Relaxed point defects in Ti5Ge3Os8 (Pm-3m)

Each is one defect in a periodic cell, named by the atoms that it adds and removes. Nearby atoms may have rearranged, and its site needn't be the most stable one. Unless it was free, the lattice is the bulk crystal's, which may come from another functional.

One interstitial O atom (Ge12OOs32Ti20), relaxed in r2SCAN with the lattice free:
65
Lattice="-6.0652 -6.0652 -6.1885 -6.0653 -6.0653 6.1884 -6.1319 6.1319 6.1885" pbc="T T T"
Ti -6.067 -6.052 -3.097
Ti -3.044 -3.01 -3.019
Os -10.589 -10.581 -1.549
Os -7.603 -7.596 -1.549
Os -4.58 -4.553 -1.524
Os -10.637 -4.499 -1.528
Os -7.594 -4.534 -1.546
Ge -9.258 -8.927 -0.003
Ti -9.111 -6.024 -0.003
Ti -12.172 -2.963 -0.003
Ge -9.123 -2.967 -0.003
Ti -6.104 -3.007 -0.003
Ge -3.032 -3.022 -0.003
Ti -6.06 0.006 -0.003
Os -13.651 -10.591 1.54
Os -10.589 -10.581 1.544
Os -7.603 -7.596 1.544
Os -4.58 -4.553 1.518
Os -10.637 -4.499 1.522
Os -7.594 -4.534 1.54
Os -4.579 -1.475 1.524
Os -1.501 -1.474 1.518
Os -10.638 -1.41 1.526
Os -10.655 -7.53 1.553
Os -7.618 -1.469 1.571
Os -4.585 1.564 1.571
Os -7.64 1.586 1.914
Ti -12.154 -6.03 3.05
Ti -3.044 -3.01 3.013
Ge -12.157 -2.934 3.011
Ge -12.143 -9.073 3.091
Ti -6.067 -6.052 3.091
Ge -9.112 -6.042 3.091
Ti -9.134 -2.986 3.091
Ge -6.077 -3.007 3.092
Ti -6.089 0.035 3.133
Ge -3.047 0.023 3.092
Ge -9.185 0.037 3.172
Ge -6.091 3.131 3.172
Os -13.705 -4.479 4.269
Os -13.684 -7.534 4.612
Os -10.651 -4.501 4.612
Os -7.586 -4.525 4.643
Os -4.589 -1.465 4.63
Os -16.703 -7.475 4.657
Os -10.645 -7.54 4.658
Os -7.566 -7.54 4.665
Os -10.709 -1.481 4.657
Os -7.62 -1.482 4.66
Os -7.633 1.579 4.724
Ti -18.223 -5.963 6.186
Ti -9.112 -6.015 6.186
Ti -15.124 -5.932 6.186
O -13.473 -4.711 6.186
Ti -12.253 -3.06 6.186
Ge -9.153 -2.996 6.186
Ti -6.096 -3.009 6.186
Ti -12.221 0.039 6.186
Ti -9.156 0.053 6.186
Ti -6.108 0.054 6.186
Os -7.633 1.579 7.647
Os -10.709 -1.481 7.714
Os -7.62 -1.482 7.711
Ge -9.185 0.037 9.199
Ti -9.134 -2.986 9.28
